Relaxed point defects in Hf2ON2 (P1)

Each is one defect in a periodic cell, named by the atoms that it adds and removes. Nearby atoms may have rearranged, and its site needn't be the most stable one. Unless it was free, the lattice is the bulk crystal's, which may come from another functional.

F in place of one O atom (FHf32N32O15, charge -1), relaxed in r2SCAN:
80
Lattice="5.7817 -4.076 7.1268 5.7941 8.2042 0.0006 -5.789 4.1298 7.1288" pbc="T T T"
Hf 2.466 4.351 0.581
Hf 5.369 5.417 1.837
O 4.823 7.56 1.804
N 1.908 2.869 2.003
Hf -0.145 3.242 2.074
Hf 2.605 7.265 2.145
Hf 2.884 1.009 2.244
N 3.329 5.268 2.365
Hf 2.901 10.114 3.49
Hf 5.782 1.991 3.605
N 0.416 4.554 3.648
N 6.207 6.042 3.667
N -0.768 1.991 3.779
Hf 2.476 4.017 3.844
O 1.685 0.326 3.934
Hf 5.353 8.064 3.884
O 3.717 2.217 4.039
N 3.153 8.114 4.004
Hf 8.208 6.376 4.116
F -2.722 3.138 5.343
Hf -0.308 3.403 5.326
Hf 8.288 3.366 5.346
N 3.408 5.217 5.344
O 6.042 3.126 5.413
O 0.799 7.474 5.54
O 3.659 -0.713 5.585
Hf 2.661 1.245 5.744
N 1.644 3.077 5.693
Hf -0.26 9.404 5.732
Hf 5.602 5.424 5.783
N 5.062 7.437 5.816
Hf 5.769 -0.994 5.885
N 7.748 5.323 5.926
N -0.994 5.361 5.93
Hf 2.93 7.215 5.866
Hf -5.762 4.122 7.12
Hf 2.899 4.147 7.109
N 1.643 0.275 7.192
O 7.948 2.398 7.248
O -0.842 2.631 7.216
N -1.232 8.322 7.224
N 3.664 2.098 7.332
N 0.792 10.268 7.331
Hf 2.588 -1.589 7.397
Hf -0.119 6.548 7.385
N 6.038 0.381 7.5
Hf 5.711 2.492 7.465
N -3.691 4.509 7.543
N 3.205 8.555 7.536
O 4.935 -2.193 7.609
Hf -2.931 2.44 7.598
N 4.9 4.496 7.564
O 1.948 6.026 7.585
Hf 5.436 8.184 7.777
Hf 2.422 1.355 8.935
O 1.876 3.509 8.928
N 8.008 5.218 8.884
N -0.859 5.318 8.904
O 3.369 -0.519 9.243
Hf -0.303 3.213 9.235
Hf 5.886 5.221 9.217
N 4.699 6.923 9.312
Hf 2.725 7.389 9.257
O 0.493 7.666 9.299
N 6.316 3.028 9.429
N 0.364 1.186 9.48
N -2.37 2.99 9.485
N 3.269 1.958 10.787
N 3.275 8.665 10.812
N 2.124 6.091 10.895
Hf 2.435 4.011 11
Hf 5.315 8.113 10.996
N 0.223 4.062 11.137
O 4.535 4.416 11.127
Hf 5.313 2.345 11.189
O 6.677 6.293 11.163
N 0.514 1.128 12.465
Hf 2.624 1.381 12.776
N 4.535 7.17 12.835
N 2.171 3.342 12.99

F in place of one O atom (FHf64N64O31, charge +1), relaxed in r2SCAN:
160
Lattice="11.5707 -8.2058 -0.002 11.5831 4.0744 -7.1282 11.5758 4.1282 7.1274" pbc="T T T"
Hf 11.579 4.073 -7.122
Hf 20.132 -1.747 -6.92
Hf 14.403 2.447 -6.786
Hf 16.93 0.22 -6.539
N 19.446 -2.887 -5.303
Hf 11.139 1.284 -5.288
Hf 19.761 1.411 -5.299
O 10.583 3.459 -5.309
N 16.397 -1.241 -5.096
Hf 19.964 -5.043 -5.01
Hf 14.339 -0.876 -5.02
Hf 23.125 -0.911 -5.034
Hf 17.042 3.193 -4.987
Hf 17.357 -3.123 -4.859
F 20.795 -0.504 -4.91
Hf 14.471 5.066 -4.86
N 14.991 2.953 -4.801
N 17.751 1.194 -4.742
Hf 11.584 -2.13 -3.528
N 23.561 0.389 -3.457
N 11.989 1.906 -3.461
N 20.66 1.888 -3.484
Hf 17.376 6.075 -3.525
N 13.733 -2.164 -3.371
Hf 20.246 -2.244 -3.44
N 22.378 -2.164 -3.401
N 14.866 0.402 -3.444
Hf 8.242 -0.14 -3.268
Hf 16.919 -0.132 -3.259
Hf 25.626 -0.127 -3.256
Hf 14.015 -4.261 -3.232
O 16.153 -3.824 -3.174
Hf 11.146 3.928 -3.226
Hf 19.807 3.948 -3.213
O 13.253 4.385 -3.163
N 20.503 -4.223 -3.098
O 26.865 -1.946 -3.053
N 17.622 4.023 -3.111
Hf 16.902 -5.944 -3.027
O 18.172 -1.956 -3.04
Hf 14.013 2.256 -3.019
Hf 22.697 2.253 -3.035
Hf 5.401 -0.744 -1.785
Hf 14.083 -0.746 -1.788
Hf 22.765 -0.748 -1.797
N 9.199 1.065 -1.787
N 17.875 1.073 -1.783
N 26.558 1.078 -1.781
O 11.823 -0.983 -1.732
O 20.503 -0.992 -1.725
O 29.186 -0.983 -1.733
O 18.161 -4.852 -1.566
O 23.951 3.347 -1.577
O 15.268 3.354 -1.572
Hf 14.217 -6.975 -1.478
Hf 11.339 1.219 -1.475
Hf 20.007 1.214 -1.475
Hf 28.679 1.222 -1.486
Hf 8.419 -2.912 -1.362
Hf 17.094 -2.904 -1.361
Hf 25.783 -2.903 -1.359
N 7.413 -1.086 -1.406
N 16.095 -1.075 -1.403
N 24.78 -1.075 -1.406
Hf 22.892 5.297 -1.366
Hf 11.605 -5.111 -1.259
N 13.766 -4.928 -1.26
Hf 17.395 3.09 -1.25
N 10.881 3.266 -1.258
N 19.567 3.264 -1.26
N 4.816 1.234 -1.161
N 13.502 1.228 -1.16
N 22.182 1.221 -1.176
Hf 8.718 3.071 -1.228
Hf 26.08 3.096 -1.249
Hf 8.694 0.009 -0.018
Hf 17.364 0 0.003
Hf 26.046 -0.001 0.006
N 16.132 -4.004 0.124
O 5.03 -1.69 0.129
O 13.716 -1.7 0.126
O 22.4 -1.698 0.123
N 13.244 4.204 0.125
N 21.926 4.2 0.124
O 19.514 6.514 0.128
N 7.482 -4.015 0.171
N 9.447 -2.02 0.211
N 18.13 -2.034 0.217
N 26.814 -2.032 0.22
N 23.921 6.172 0.215
Hf 17.254 -5.768 0.272
Hf 28.869 -1.628 0.344
Hf 14.368 2.437 0.278
Hf 23.048 2.431 0.269
N 11.829 -3.749 0.395
N 20.514 -3.745 0.381
Hf 11.506 -1.627 0.352
Hf 20.188 -1.631 0.35
N 10.736 0.426 0.45
N 19.414 0.423 0.446
N 28.098 0.428 0.448
N 17.629 4.463 0.379
N 26.31 4.463 0.382
O 10.631 -6.283 0.488
N 2.041 0.427 0.455
O 7.774 1.899 0.467
O 16.454 1.906 0.467
O 25.135 1.905 0.466
Hf 22.717 -3.852 0.588
Hf 14.048 -3.829 0.572
Hf 19.824 4.346 0.588
Hf 16.922 -2.784 1.843
Hf 25.601 -2.787 1.844
O 7.672 -0.607 1.804
O 16.367 -0.611 1.815
O 25.047 -0.614 1.813
N 4.933 1.203 1.792
N 13.62 1.203 1.793
N 22.3 1.201 1.786
N 13.525 -5.318 2.022
N 10.604 2.885 2.03
N 19.286 2.883 2.029
Hf 20.125 -4.95 2.106
Hf 14.174 -0.887 2.141
Hf 22.856 -0.892 2.131
Hf 17.231 3.256 2.108
O 17.887 -4.657 2.165
O 14.998 3.553 2.168
O 23.682 3.551 2.164
N 12.104 -1.125 2.326
N 20.785 -1.125 2.322
N 29.477 -1.114 2.318
Hf 11.567 1.002 2.269
Hf 20.249 1.001 2.266
N 14.877 -2.896 2.383
N 23.554 -2.899 2.385
N 20.665 5.305 2.384
Hf 14.476 2.002 3.603
N 20.649 -3.679 3.681
N 17.769 -2.169 3.665
N 26.453 -2.168 3.667
N 17.764 4.533 3.683
N 7.944 1.961 3.759
N 16.625 1.968 3.76
Hf 22.709 -4.208 3.859
Hf 16.908 -0.128 3.897
N 14.723 -0.052 4.018
N 23.403 -0.054 4.012
O 10.357 0.294 3.962
O 19.042 0.303 3.962
Hf 19.793 -1.815 4.076
O 12.391 2.182 4.077
O 21.076 2.172 4.079
Hf 19.87 -4.838 5.329
N 23.648 -2.996 5.354
O 14.71 3.154 5.398
O 21.045 -0.735 5.541
N 10.306 3.052 5.724
N 16.669 -0.804 5.872
N 19.273 -2.861 5.952

F in place of one O atom (FHf32N32O15, charge +1), loosely relaxed in HSE06:
80
Lattice="5.7817 -4.076 7.1268 5.7941 8.2042 0.0006 -5.789 4.1298 7.1288" pbc="T T T"
Hf 5.789 8.2 0.001
Hf 2.473 4.37 0.572
Hf 5.352 5.415 1.833
O 4.792 7.585 1.815
N 1.949 2.885 2.024
Hf -0.03 3.22 2.092
Hf 2.604 7.295 2.121
Hf 2.889 0.988 2.265
N 3.301 5.306 2.377
N -0.781 1.968 3.727
N 0.405 4.518 3.67
N 6.198 6.035 3.66
Hf 2.887 10.093 3.682
Hf 2.468 3.992 3.871
Hf 5.356 8.054 3.896
O 1.668 0.304 3.963
N 3.146 8.116 4.031
O 3.714 2.177 4.075
Hf -0.461 6.384 4.097
Hf 8.22 6.386 4.086
Hf -0.398 3.382 5.329
Hf 8.292 3.366 5.324
N 3.412 5.197 5.342
O -2.652 3.139 5.403
O 6.039 3.144 5.394
O 3.677 -0.73 5.541
Hf 5.534 5.345 5.64
O 0.799 7.477 5.559
N 1.622 3.046 5.714
Hf 2.633 1.222 5.768
Hf -0.268 9.428 5.765
Hf 5.812 -0.983 5.867
N -0.975 5.358 5.95
Hf 2.93 7.207 5.902
N 5.096 7.392 5.87
N 7.705 5.347 5.953
Hf 2.905 4.138 7.107
N -1.231 8.33 7.25
Hf 2.762 -1.686 7.331
N 1.694 0.12 7.295
N 3.657 2.115 7.339
O -0.757 2.439 7.251
O 7.931 2.432 7.254
N 0.766 10.306 7.338
Hf -0.103 6.567 7.39
N 6.045 0.379 7.52
Hf -2.968 2.505 7.471
Hf 5.719 2.507 7.474
N 3.159 8.593 7.51
O 4.841 -2.149 7.608
N -3.746 4.555 7.576
N 4.952 4.556 7.574
O 1.988 6.031 7.588
Hf 5.351 8.479 7.72
O 1.879 3.516 8.923
N -0.857 5.332 8.913
N 7.869 5.372 8.949
Hf 2.383 1.468 8.957
N 4.821 7.016 9.161
Hf 2.765 7.381 9.23
F 3.411 -0.447 9.348
Hf -0.324 3.246 9.261
O 0.529 7.679 9.285
N 6.322 3.015 9.446
Hf 5.781 5.13 9.399
N 0.376 1.246 9.512
N -2.378 3.011 9.452
Hf 0.008 6.129 10.721
N 3.285 1.948 10.768
N 3.284 8.653 10.81
N 2.154 6.09 10.88
Hf 2.432 4.001 11.034
Hf 5.34 8.124 10.994
N 0.252 4.078 11.139
O 4.572 4.42 11.082
O 6.592 6.3 11.215
N 0.494 1.131 12.482
Hf 2.633 1.271 12.775
N 4.513 7.182 12.847
N 2.185 3.32 12.988

F in place of one O atom (FHf32N32O15, charge -1), relaxed in HSE06:
80
Lattice="5.7817 -4.076 7.1268 5.7941 8.2042 0.0006 -5.789 4.1298 7.1288" pbc="T T T"
Hf 2.49 4.373 0.547
Hf 5.356 5.412 1.847
O 4.792 7.607 1.823
N 1.99 2.905 2.012
Hf 0.008 3.232 2.088
Hf 2.874 0.995 2.236
Hf 2.623 7.332 2.16
N 3.308 5.323 2.381
Hf 5.795 2.015 3.598
N -0.79 2.01 3.718
N 0.437 4.527 3.664
N 6.186 6.055 3.667
O 1.656 0.328 3.947
Hf 2.487 4.003 3.873
Hf 5.319 8.101 3.895
N 3.127 8.171 4.031
O 3.717 2.192 4.09
Hf -0.446 6.396 4.096
Hf 8.225 6.386 4.07
Hf -0.377 3.388 5.333
Hf 8.338 3.387 5.303
O 6.045 3.162 5.39
N 3.41 5.201 5.356
O 3.672 -0.716 5.544
O -2.622 3.097 5.467
Hf 5.529 5.364 5.641
O 0.791 7.465 5.567
N 1.633 3.054 5.727
Hf 2.646 1.232 5.809
Hf -0.279 9.423 5.779
Hf 5.841 -0.974 5.865
N -0.982 5.343 5.921
N 7.705 5.358 5.94
Hf 2.922 7.225 5.88
N 5.083 7.408 5.859
Hf 5.775 -4.067 7.132
Hf 2.901 4.108 7.143
O 7.946 2.441 7.244
O -0.765 2.456 7.235
Hf 2.769 -1.678 7.317
N 1.671 0.111 7.308
N -1.226 8.308 7.266
N 3.673 2.093 7.351
Hf -0.118 6.541 7.375
N 0.755 10.295 7.363
N 6.08 0.386 7.514
Hf -2.98 2.512 7.482
Hf 5.721 2.509 7.472
N 3.156 8.585 7.516
O 4.858 -2.154 7.603
N -3.761 4.545 7.555
N 4.95 4.549 7.573
O 1.971 6.018 7.589
Hf 5.327 8.498 7.713
O 1.857 3.488 8.942
N -0.875 5.363 8.912
N 7.863 5.398 8.923
F 3.622 -0.44 9.147
Hf 2.284 1.315 9.083
N 4.851 7.007 9.156
Hf -0.324 3.278 9.255
Hf 2.793 7.401 9.265
O 0.536 7.686 9.293
N -2.388 3.036 9.445
N 6.34 3.028 9.445
Hf 5.789 5.124 9.398
N 0.254 1.307 9.461
N 3.345 2.027 10.744
Hf 8.623 6.215 10.738
N 3.287 8.674 10.794
N 2.161 6.101 10.885
Hf 2.45 4.003 11.033
Hf 5.574 8.066 10.957
N 0.238 4.107 11.136
O 4.567 4.43 11.09
O 6.578 6.132 11.269
N 0.442 1.156 12.501
Hf 2.572 1.154 12.564
N 4.543 7.181 12.833
N 2.183 3.305 12.96

F in place of one O atom (FHf32N32O15, atomic moments summing to 0.7 μB), loosely relaxed in HSE06:
80
Lattice="5.7817 -4.076 7.1268 5.7941 8.2042 0.0006 -5.789 4.1298 7.1288" pbc="T T T"
Hf 2.47 4.369 0.577
Hf 5.347 5.42 1.83
O 4.793 7.59 1.813
N 1.952 2.881 2.022
Hf -0.025 3.221 2.087
Hf 2.603 7.293 2.123
Hf 2.895 0.987 2.27
N 3.306 5.31 2.387
N -0.779 1.967 3.72
N 0.411 4.523 3.667
N 6.198 6.028 3.658
Hf 2.893 10.09 3.681
Hf 2.466 3.99 3.87
Hf 5.351 8.051 3.894
O 1.663 0.306 3.962
N 3.141 8.116 4.035
O 3.713 2.173 4.08
Hf -0.466 6.384 4.1
Hf 8.214 6.386 4.088
Hf -0.398 3.385 5.323
Hf 8.291 3.367 5.318
N 3.414 5.198 5.343
O -2.658 3.135 5.401
O 6.035 3.138 5.393
O 3.676 -0.736 5.531
O 0.796 7.471 5.546
Hf 5.534 5.347 5.642
N 1.619 3.045 5.721
Hf 2.631 1.219 5.774
Hf -0.268 9.428 5.765
Hf 5.815 -0.985 5.871
Hf 2.928 7.205 5.906
N 5.101 7.396 5.868
N 7.706 5.342 5.961
N -0.974 5.353 5.955
Hf 2.905 4.136 7.109
Hf 0.005 12.329 7.126
N -1.231 8.33 7.247
Hf 2.766 -1.683 7.331
N 1.692 0.114 7.295
N 3.663 2.112 7.337
O -0.754 2.433 7.251
O 7.934 2.429 7.255
N 0.771 10.302 7.336
Hf -0.102 6.574 7.391
N 6.039 0.384 7.519
Hf -2.965 2.511 7.471
Hf 5.721 2.513 7.475
N 3.151 8.595 7.51
O 4.842 -2.152 7.609
N -3.743 4.556 7.579
N 4.953 4.56 7.575
O 1.987 6.027 7.589
Hf 5.347 8.481 7.722
O 1.877 3.525 8.926
N -0.86 5.335 8.908
N 7.868 5.375 8.947
Hf 2.379 1.473 8.954
N 4.82 7.012 9.155
Hf 2.766 7.385 9.228
F 3.418 -0.442 9.341
Hf -0.332 3.249 9.262
O 0.527 7.677 9.284
N 6.325 3.014 9.448
Hf 5.783 5.131 9.405
N 0.379 1.252 9.518
N -2.38 3.005 9.455
Hf 0.01 6.128 10.718
N 3.285 1.941 10.766
N 3.287 8.655 10.807
N 2.155 6.088 10.878
Hf 2.429 3.996 11.033
Hf 5.338 8.122 10.992
N 0.249 4.077 11.141
O 4.57 4.426 11.075
O 6.594 6.297 11.215
N 0.496 1.134 12.479
Hf 2.636 1.278 12.782
N 4.51 7.182 12.852
N 2.192 3.325 12.991

Fe in place of one Hf atom (FeHf31N32O16, charge -2, atomic moments summing to 3.8 μB), loosely relaxed in r2SCAN:
80
Lattice="5.7817 -4.076 7.1268 5.7941 8.2042 0.0006 -5.789 4.1298 7.1288" pbc="T T T"
Hf 2.452 4.358 0.586
Hf 5.34 5.426 1.847
O 4.803 7.586 1.809
N 1.916 2.883 2.003
Hf -0.125 3.254 2.103
Hf 2.598 7.312 2.133
Hf 2.887 1.009 2.301
N 3.299 5.307 2.376
Hf 5.767 1.997 3.594
Hf 2.92 10.197 3.597
N 0.39 4.533 3.673
N 6.188 6.03 3.668
N -0.733 1.964 3.756
O 1.676 0.275 3.892
Hf 2.474 3.968 3.882
Hf 5.376 8.072 3.913
O 3.724 2.26 3.967
N 3.157 8.146 4.014
Hf -0.473 6.381 4.094
Hf 8.229 6.416 4.114
Hf -0.349 3.373 5.338
Hf 8.286 3.384 5.343
N 3.416 5.208 5.336
O -2.65 3.142 5.394
O 6.028 3.136 5.399
O 3.697 -0.843 5.55
O 0.802 7.489 5.553
N 1.64 3.108 5.729
Hf 5.539 5.352 5.656
Fe 2.454 1.251 5.817
Hf -0.261 9.433 5.766
Hf 5.787 -0.985 5.876
Hf 2.939 7.215 5.874
N 5.09 7.398 5.87
N 7.698 5.342 5.967
N -0.967 5.36 5.963
Hf -5.771 4.136 7.131
Hf 2.878 4.084 7.123
N -1.232 8.329 7.243
N 1.653 0.094 7.318
O -0.752 2.443 7.257
O 7.94 2.435 7.253
N 0.775 10.297 7.344
Hf 2.786 -1.611 7.375
N 3.645 2.134 7.434
Hf -0.098 6.561 7.396
N 6.04 0.385 7.499
Hf -2.957 2.508 7.478
Hf 5.664 2.498 7.471
N 3.151 8.593 7.508
O 4.9 -2.18 7.614
N -3.735 4.552 7.577
N 4.964 4.57 7.57
O 1.982 6.041 7.592
Hf 5.381 8.487 7.72
Hf 2.467 1.332 8.921
O 1.863 3.532 8.944
N -0.84 5.325 8.902
N 7.845 5.33 8.917
N 4.812 7.009 9.162
Hf 2.765 7.386 9.233
O 3.442 -0.526 9.293
Hf -0.299 3.231 9.264
O 0.525 7.688 9.293
N -2.368 3.002 9.447
Hf 5.792 5.128 9.382
N 0.374 1.24 9.521
N 6.315 3.009 9.455
N 3.285 1.963 10.802
N 3.284 8.664 10.809
N 2.151 6.096 10.884
Hf 2.426 3.994 11.026
Hf 5.334 8.132 10.981
N 0.241 4.076 11.146
O 4.569 4.435 11.084
O 6.614 6.314 11.204
N 0.505 1.123 12.471
Hf 2.639 1.284 12.775
N 4.518 7.181 12.851
N 2.188 3.325 12.995

Fe in place of one Hf atom (FeHf31N32O16, atomic moments summing to 3.8 μB), loosely relaxed in r2SCAN:
80
Lattice="5.7817 -4.076 7.1268 5.7941 8.2042 0.0006 -5.789 4.1298 7.1288" pbc="T T T"
Hf 0.001 0.014 0.014
Hf 2.446 4.344 0.626
O 4.749 7.55 1.818
Hf 5.346 5.408 1.858
Hf -0.105 3.244 2.142
N 1.977 2.932 2.154
Hf 2.922 1.015 2.328
N 3.22 5.294 2.481
Hf 2.897 10.224 3.605
N 0.342 4.582 3.655
N 6.197 6.03 3.659
N -0.741 1.964 3.768
Fe 2.36 4.251 3.836
Hf 5.321 8.055 3.897
O 1.644 0.274 3.963
N 3.131 8.172 4.018
Hf 8.229 6.381 4.102
O 3.862 1.806 4.156
N 3.358 5.172 5.233
Hf -0.368 3.403 5.315
Hf 8.297 3.367 5.341
O 6.051 3.132 5.393
O -2.65 3.164 5.405
O 3.688 -0.773 5.565
N 1.68 3.097 5.575
Hf 5.549 5.32 5.615
O 0.786 7.51 5.568
Hf 2.634 1.228 5.695
Hf -3.141 5.357 5.67
Hf -0.267 9.445 5.777
Hf 5.822 -0.994 5.87
Hf 2.908 7.24 5.866
N 5.06 7.357 5.86
N 7.693 5.346 5.96
N -0.97 5.375 5.966
Hf 2.876 4.11 7.06
N 1.653 0.118 7.236
O -0.716 2.441 7.23
N 3.643 2.091 7.315
O 7.944 2.428 7.278
N -1.243 8.358 7.287
Hf 2.78 -1.632 7.39
Hf -0.101 6.577 7.404
N 0.77 10.304 7.376
N 6.053 0.37 7.526
Hf -2.962 2.518 7.486
Hf 5.698 2.489 7.46
N 4.912 4.561 7.533
N 3.155 8.604 7.498
O 4.875 -2.181 7.617
N -3.747 4.584 7.609
O 1.989 6.032 7.556
Hf 5.358 8.472 7.702
Hf 2.449 1.339 8.948
O 1.896 3.506 8.894
N -0.82 5.321 8.897
N 7.813 5.337 8.92
N 4.812 7.016 9.142
Hf -0.279 3.221 9.248
Hf 2.764 7.379 9.234
O 3.415 -0.525 9.291
Hf 8.338 3.272 9.266
O 0.54 7.685 9.292
N 6.279 3.024 9.43
Hf 5.751 5.136 9.375
N 0.402 1.215 9.502
N -2.356 3.006 9.455
Hf 0.015 6.084 10.72
N 3.279 1.966 10.795
N 3.288 8.651 10.81
N 2.18 6.082 10.884
Hf 2.439 3.982 11.027
Hf 5.35 8.125 10.989
N 0.293 4.022 11.125
O 4.579 4.448 11.089
Hf 5.297 2.337 11.231
O 6.599 6.324 11.21
N 0.505 1.123 12.479
N 4.523 7.193 12.862
N 2.2 3.327 13.019

Fe in place of one Hf atom (FeHf31N32O16, charge +2, atomic moments summing to 2.1 μB), loosely relaxed in r2SCAN:
80
Lattice="5.7817 -4.076 7.1268 5.7941 8.2042 0.0006 -5.789 4.1298 7.1288" pbc="T T T"
Hf 2.464 4.355 0.556
O 4.796 7.578 1.824
Hf 5.351 5.414 1.852
N 1.905 2.866 1.979
Hf -0.14 3.255 2.124
Hf 2.604 7.327 2.141
Hf 2.883 1.008 2.347
N 3.296 5.284 2.378
Hf 5.779 1.997 3.599
Hf 2.887 10.195 3.583
N -0.768 1.976 3.743
N 0.448 4.49 3.732
N 6.177 6.022 3.689
Hf 2.523 3.975 3.825
O 1.661 0.279 3.912
Hf 5.37 8.075 3.9
O 3.727 2.25 3.996
N 3.143 8.149 4.014
Hf -0.427 6.375 4.111
Hf 8.226 6.441 4.127
Hf 8.298 3.401 5.338
N 3.369 5.188 5.349
O -2.638 3.151 5.399
O 6.045 3.156 5.397
Hf -0.437 3.338 5.354
O 3.685 -0.77 5.575
Hf 5.563 5.343 5.638
O 0.799 7.473 5.564
N 1.662 2.905 5.757
Hf -0.267 9.428 5.755
Hf 5.788 -0.976 5.861
Hf 2.913 7.221 5.864
N 5.096 7.387 5.891
Fe 2.557 1.364 5.981
N -0.961 5.332 5.964
N 7.693 5.372 5.981
N 1.682 0.307 7.114
Hf 11.553 4.128 7.132
Hf 2.901 4.169 7.138
N 3.608 2.061 7.247
O 7.912 2.427 7.246
N -1.23 8.331 7.247
O -0.744 2.438 7.252
N 0.779 10.295 7.35
Hf 2.834 -1.613 7.366
Hf 5.766 2.477 7.441
Hf -0.106 6.557 7.409
N 6.014 0.393 7.512
Hf -2.972 2.504 7.471
N 3.163 8.607 7.508
O 4.852 -2.181 7.608
N 4.9 4.498 7.587
N -3.759 4.557 7.604
O 1.988 6.038 7.598
Hf 5.299 8.494 7.687
O 1.915 3.507 8.941
N -0.836 5.31 8.915
N 7.828 5.333 8.894
Hf 2.429 1.371 9.018
N 4.812 7.009 9.13
O 3.368 -0.51 9.241
Hf -0.302 3.253 9.267
Hf 2.746 7.38 9.268
O 0.534 7.68 9.287
N -2.373 3.001 9.441
N 6.311 2.984 9.436
Hf 5.769 5.124 9.4
N 0.418 1.206 9.498
N 3.314 1.954 10.797
N 3.305 8.68 10.815
N 2.167 6.103 10.893
Hf 2.448 4.012 11.028
Hf 5.356 8.126 10.989
N 0.26 4.072 11.138
O 4.589 4.419 11.088
O 6.597 6.309 11.193
N 0.511 1.132 12.485
Hf 2.653 1.292 12.783
N 4.521 7.183 12.857
N 2.194 3.327 12.993

Fe in place of one Hf atom (FeHf31N32O16, charge +4), loosely relaxed in r2SCAN:
80
Lattice="5.7817 -4.076 7.1268 5.7941 8.2042 0.0006 -5.789 4.1298 7.1288" pbc="T T T"
Hf 5.544 5.417 1.81
O 4.689 7.427 1.851
N 1.962 2.995 2.108
Hf -0.169 3.229 2.094
Hf 2.919 1.031 2.325
N 3.499 5.007 3.143
Hf 2.889 10.247 3.644
N 0.445 4.521 3.672
N 6.244 6.042 3.686
N -0.759 1.971 3.783
Fe 2.158 3.839 3.817
Hf 5.295 8.039 3.909
O 1.639 0.308 3.979
N 3.092 8.189 4.012
O 3.789 1.97 4.121
Hf -0.465 6.42 4.097
Hf 8.263 6.408 4.091
N 3.519 4.963 4.4
O 6.072 3.134 5.42
O -2.658 3.191 5.414
Hf -0.388 3.409 5.362
Hf 8.322 3.351 5.351
O 3.678 -0.741 5.573
N 1.708 3.188 5.63
Hf 5.696 5.302 5.647
O 0.733 7.544 5.576
Hf 2.636 1.237 5.694
Hf 5.781 -1 5.839
Hf -0.297 9.461 5.763
N -0.974 5.377 5.95
N 4.954 7.274 5.856
N 7.711 5.348 5.981
Hf 2.853 7.436 5.98
Hf 5.767 -4.046 7.136
N 1.627 0.119 7.214
O -0.707 2.458 7.239
Hf 2.828 4.032 7.233
O 7.978 2.35 7.348
N 0.805 10.321 7.345
Hf 2.779 -1.598 7.39
N 3.616 2.063 7.358
O 2.044 6.027 7.384
Hf -0.116 6.581 7.397
N -1.262 8.416 7.395
N 6.005 0.352 7.493
Hf 5.683 2.461 7.459
Hf -2.948 2.586 7.486
N 4.833 4.56 7.49
N 3.145 8.67 7.518
O 4.857 -2.2 7.639
Hf 8.175 0.23 7.594
N -3.758 4.622 7.619
Hf 5.376 8.479 7.712
O 1.908 3.525 8.936
N -0.819 5.335 8.902
N 7.78 5.36 8.917
Hf 2.443 1.304 8.981
N 4.819 7.028 9.131
Hf 8.299 3.453 9.229
O 3.409 -0.534 9.286
Hf -0.304 3.23 9.265
Hf 2.777 7.389 9.285
O 0.613 7.66 9.252
N 6.281 3.022 9.419
Hf 5.685 5.156 9.383
N 0.398 1.226 9.501
N -2.362 3.04 9.463
Hf 0.005 6.098 10.723
N 3.302 1.965 10.798
N 3.294 8.65 10.826
N 2.188 6.086 10.886
Hf 2.439 3.992 11.024
Hf 5.366 8.134 10.995
N 0.278 4.054 11.128
O 4.564 4.436 11.089
O 6.568 6.319 11.21
N 0.501 1.127 12.487
Hf 2.641 1.265 12.785
N 4.523 7.207 12.879
N 2.185 3.334 13.007

Fe in place of one Hf atom (FeHf31N32O16, charge -4, atomic moments summing to 2.1 μB), loosely relaxed in r2SCAN:
80
Lattice="5.7817 -4.076 7.1268 5.7941 8.2042 0.0006 -5.789 4.1298 7.1288" pbc="T T T"
Hf 2.448 4.356 0.577
Hf 5.335 5.425 1.85
O 4.806 7.579 1.799
N 1.907 2.883 1.977
Hf -0.127 3.257 2.094
Hf 2.596 7.302 2.137
Hf 2.888 1.039 2.323
N 3.3 5.307 2.362
N 0.365 4.544 3.647
Hf 2.931 10.19 3.595
N -0.732 1.954 3.739
N 6.173 6.002 3.669
O 1.642 0.226 3.755
O 3.773 2.368 3.851
Hf 2.475 3.981 3.887
Hf 5.389 8.071 3.916
N 3.156 8.138 4.012
Hf 8.237 6.425 4.111
Hf -0.347 3.344 5.322
Hf 8.282 3.373 5.331
N 3.43 5.22 5.321
O -2.663 3.138 5.378
O 6.024 3.117 5.394
O 3.758 -1.027 5.524
O 0.805 7.493 5.54
N 1.623 3.212 5.683
Hf 5.537 5.355 5.662
Hf -0.258 9.432 5.759
Hf 5.802 -0.996 5.87
Hf 2.953 7.209 5.872
N 5.088 7.394 5.862
N 7.684 5.295 5.954
N -0.969 5.368 5.956
Fe 2.022 1.494 6.412
Hf -5.746 4.13 7.125
Hf 2.875 4.05 7.127
O 7.943 2.427 7.245
N -1.227 8.328 7.232
O -0.824 2.544 7.284
N 0.773 10.295 7.339
Hf 2.831 -1.701 7.355
N 1.644 -0.118 7.401
N 3.662 2.12 7.441
Hf -0.084 6.556 7.382
N 6.043 0.379 7.487
Hf -2.951 2.522 7.501
Hf 5.649 2.5 7.472
N 3.161 8.609 7.494
O 4.961 -2.207 7.643
N -3.717 4.554 7.582
N 4.982 4.581 7.569
O 1.991 6.055 7.581
Hf -0.366 0.366 7.659
Hf 2.428 1.278 8.923
N -0.809 5.316 8.883
N 7.864 5.296 8.918
O 1.89 3.587 8.991
N 4.824 7.024 9.158
Hf 2.795 7.39 9.206
O 3.46 -0.552 9.312
Hf -0.294 3.255 9.265
O 0.536 7.692 9.272
Hf 5.806 5.145 9.365
N 0.363 1.26 9.537
N -2.35 3.001 9.462
N 6.318 3.014 9.455
Hf -0.011 6.144 10.705
N 3.284 1.964 10.806
N 3.282 8.664 10.793
N 2.165 6.102 10.867
Hf 2.433 4.001 11.012
Hf 5.327 8.134 10.963
O 4.568 4.445 11.075
Hf 5.298 2.302 11.21
N 0.24 4.099 11.161
O 6.62 6.308 11.196
N 0.528 1.106 12.467
Hf 2.657 1.285 12.769
N 4.518 7.181 12.843
N 2.202 3.321 12.995
